Relaxed crystal structures

BiSCl (Pmmn), relaxed in r2SCAN+rVV10:
{"group": "Pmmn", "origin": 2, "cell": {"a": 4.097, "b": 5.496, "c": 7.37}, "sites": [["Bi", "2b", 0.25, 0.75, 0.1699], ["S", "2a", 0.25, 0.25, 0.0866], ["Cl", "2a", 0.25, 0.25, 0.5764]]}

BiSI (Pnma), relaxed in r2SCAN+rVV10:
{"group": "Pnma", "cell": {"a": 7.226, "b": 4.179, "c": 13.584}, "sites": [["Bi", "4c", 0.2237, 0.25, 0.998], ["S", "4c", 0.9188, 0.25, 0.1074], ["I", "4c", 0.5908, 0.25, 0.8492]]}

BiSBr (Pnma), relaxed in PBE+D3:
{"group": "Pnma", "cell": {"a": 14.997, "b": 4.094, "c": 5.859}, "sites": [["Bi", "4c", 0.1087, 0.25, 0.0319], ["S", "4c", 0.9747, 0.25, 0.7412], ["Br", "4c", 0.8124, 0.25, 0.2911]]}

BiSBr (Pnma), relaxed in r2SCAN+rVV10:
{"group": "Pnma", "cell": {"a": 10.996, "b": 4.104, "c": 7.745}, "sites": [["Bi", "4c", 0.1399, 0.25, 0.9047], ["S", "4c", 0.8996, 0.25, 0.8702], ["Br", "4c", 0.8838, 0.25, 0.3812]]}

BiSeBr (Pnma), relaxed in r2SCAN+rVV10:
{"group": "Pnma", "cell": {"a": 7.197, "b": 4.149, "c": 13.154}, "sites": [["Bi", "4c", 0.2297, 0.25, 0.995], ["Se", "4c", 0.9208, 0.25, 0.1258], ["Br", "4c", 0.5873, 0.25, 0.8636]]}

BiSCl (Pnma), relaxed in r2SCAN+rVV10:
{"group": "Pnma", "cell": {"a": 10.628, "b": 4.066, "c": 7.447}, "sites": [["Bi", "4c", 0.1464, 0.25, 0.8988], ["S", "4c", 0.8962, 0.25, 0.8662], ["Cl", "4c", 0.8823, 0.25, 0.3767]]}
